Relaxed structures: Pa-3 PdSb2(100) on Fm-3m Cu(111)

2 cells of PdSb2(100) on 15 of Cu(111), with [01-1] along [3-41]; the film is strained by +1.0% and −2.9% in the plane and +1.0% along its normal. The learned potential PET-MAD placed the film on the substrate, for up to three pairs of terminations. DFT then relaxed up to 6 Å on each side of the interface, with the rest of the substrate held and the rest of the film rigid, and the same atoms of each slab alone.

The interface (90 Cu, 16 Pd and 32 Sb atoms), relaxed in r2SCAN+rVV10:
138
Lattice="-2.5239 8.7432 0 -8.8338 -2.1858 0 0 0 38.4" pbc="T T F"
Cu -7.571 -1.462 7.496
Cu -8.833 0.724 7.496
Cu -6.309 0.724 7.496
Cu -3.785 0.724 7.496
Cu -1.261 0.724 7.496
Cu -10.095 2.909 7.496
Cu -7.571 2.909 7.496
Cu -5.047 2.909 7.496
Cu -2.523 2.909 7.496
Cu -8.833 5.095 7.496
Cu -6.309 5.095 7.496
Cu -3.785 5.095 7.496
Cu -7.571 7.281 7.496
Cu -5.047 7.281 7.496
Cu -2.523 7.281 7.496
Cu -8.834 -0.734 9.523
Cu -6.31 -0.734 9.523
Cu -3.786 -0.734 9.523
Cu -7.572 1.452 9.523
Cu -5.048 1.452 9.523
Cu -2.524 1.452 9.523
Cu -8.834 3.638 9.523
Cu -6.31 3.638 9.523
Cu -3.786 3.638 9.523
Cu -1.262 3.638 9.523
Cu -10.096 5.823 9.523
Cu -7.572 5.824 9.523
Cu -5.048 5.824 9.523
Cu -2.524 5.824 9.523
Cu -3.786 8.009 9.523
Cu -8.829 -2.184 11.556
Cu -7.567 0.002 11.556
Cu -5.043 0.002 11.556
Cu -2.519 0.002 11.556
Cu -8.829 2.188 11.556
Cu -6.305 2.188 11.556
Cu -3.781 2.188 11.556
Cu -1.257 2.188 11.556
Cu -10.091 4.374 11.556
Cu -7.567 4.374 11.556
Cu -5.043 4.374 11.556
Cu -2.519 4.374 11.556
Cu -8.829 6.559 11.556
Cu -6.305 6.559 11.556
Cu -3.781 6.559 11.556
Cu -7.581 -1.449 13.582
Cu -8.82 0.731 13.631
Cu -6.316 0.747 13.59
Cu -3.769 0.723 13.602
Cu -1.254 0.732 13.622
Cu -10.08 2.914 13.603
Cu -7.557 2.918 13.625
Cu -5.038 2.928 13.6
Cu -2.51 2.912 13.616
Cu -8.821 5.094 13.595
Cu -6.298 5.095 13.614
Cu -3.787 5.103 13.61
Cu -7.556 7.288 13.584
Cu -5.035 7.274 13.616
Cu -2.536 7.285 13.588
Cu -6.319 -0.707 15.562
Cu -5.051 1.469 15.591
Cu -10.129 5.822 15.564
Cu -7.545 5.835 15.623
Cu -2.52 5.826 15.623
Cu -8.819 -0.727 15.711
Cu -3.751 -0.746 15.653
Cu -2.509 1.445 15.673
Cu -7.572 1.473 15.71
Cu -8.811 3.639 15.673
Cu -6.285 3.644 15.707
Cu -1.246 3.649 15.67
Cu -3.775 3.667 15.65
Cu -5.062 5.814 15.703
Cu -3.782 8.028 15.676
Cu -5.037 -0.041 17.537
Cu -8.901 6.599 17.474
Cu -3.839 2.179 17.582
Cu -10.073 4.418 17.609
Cu -1.244 2.196 17.737
Cu -7.553 4.377 17.732
Cu -2.497 4.41 17.7
Cu -3.835 6.583 17.66
Cu -7.581 0.019 17.775
Cu -2.553 0.002 17.818
Cu -0.032 0.022 17.786
Cu -8.828 2.202 17.809
Cu -6.317 2.232 17.761
Cu -5.045 4.374 17.83
Cu -6.327 6.561 17.816
Sb -5.72 0.701 19.795
Sb -2.789 2.667 19.8
Sb -8.405 5.908 19.782
Sb -2.502 6.134 19.802
Pd -5.303 3.178 20.416
Pd -6.491 7.548 20.418
Pd -9.669 2.035 20.458
Pd -10.925 6.433 20.456
Sb -2.049 0.373 21.242
Sb -7.758 3.626 21.247
Sb -4.862 5.633 21.22
Sb -8.031 0.139 21.261
Sb -4.952 2.012 22.873
Sb -2.015 3.951 22.9
Sb -10.626 5.288 22.895
Sb -7.675 7.238 22.864
Pd -6.887 0.382 23.694
Pd -2.448 1.456 23.697
Pd -8.124 4.741 23.689
Pd -3.74 5.846 23.689
Sb -8.792 -1.277 24.532
Sb -8.612 2.264 24.533
Sb -5.636 4.184 24.526
Sb -5.464 7.723 24.529
Sb -5.754 0.637 26.121
Sb -2.797 2.57 26.123
Sb -8.475 5.849 26.123
Sb -2.599 6.102 26.121
Pd -9.716 2.065 26.948
Pd -5.257 3.134 26.945
Pd -10.936 6.413 26.945
Pd -6.561 7.53 26.948
Sb -8.054 0.156 27.814
Sb -2.063 0.338 27.822
Sb -7.742 3.617 27.822
Sb -4.899 5.62 27.814
Sb -4.876 -0.97 29.492
Sb -4.627 2.534 29.491
Sb -1.721 4.495 29.492
Sb -10.306 5.813 29.491
Pd -6.628 0.925 29.915
Pd -2.111 1.958 29.922
Pd -7.79 5.236 29.922
Pd -3.473 6.389 29.915
Sb -8.532 -0.565 30.955
Sb -2.451 -0.439 30.957
Sb -8.13 2.839 30.957
Sb -5.377 4.9 30.955

The strained slab of Pa-3 PdSb2(100) alone (16 Pd and 32 Sb atoms), relaxed in r2SCAN+rVV10:
48
Lattice="-2.5239 8.7432 0 -8.8338 -2.1858 0 0 0 25.6" pbc="T T F"
Sb -5.288 1.198 7.215
Sb -2.592 3.285 7.216
Sb -8.271 6.563 7.216
Sb -2.133 6.662 7.215
Pd -8.17 -1.865 8.2
Pd -3.804 -0.742 8.201
Pd -9.483 2.536 8.201
Pd -5.015 3.599 8.2
Sb -7.715 0.646 8.637
Sb -1.857 0.908 8.638
Sb -7.535 4.186 8.638
Sb -4.56 6.111 8.637
Sb -4.95 2.014 10.328
Sb -2.054 3.985 10.33
Sb -10.628 5.293 10.328
Sb -7.733 7.264 10.33
Pd -6.894 0.448 11.177
Pd -2.439 1.518 11.178
Pd -8.118 4.797 11.178
Pd -3.739 5.912 11.177
Sb -8.798 -1.245 11.983
Sb -8.632 2.301 11.986
Sb -5.643 4.219 11.983
Sb -5.477 7.766 11.986
Sb -5.776 0.655 13.596
Sb -2.819 2.588 13.599
Sb -8.497 5.867 13.599
Sb -2.621 6.12 13.596
Pd -9.738 2.084 14.424
Pd -5.279 3.153 14.421
Pd -10.958 6.431 14.421
Pd -6.583 7.548 14.424
Sb -8.076 0.174 15.289
Sb -2.085 0.357 15.297
Sb -7.764 3.635 15.297
Sb -4.921 5.639 15.289
Sb -4.898 -0.951 16.967
Sb -4.649 2.553 16.966
Sb -1.743 4.513 16.967
Sb -10.328 5.831 16.966
Pd -6.65 0.943 17.391
Pd -2.133 1.976 17.397
Pd -7.812 5.255 17.397
Pd -3.495 6.408 17.391
Sb -8.554 -0.547 18.431
Sb -2.474 -0.421 18.432
Sb -8.152 2.858 18.432
Sb -5.399 4.918 18.431
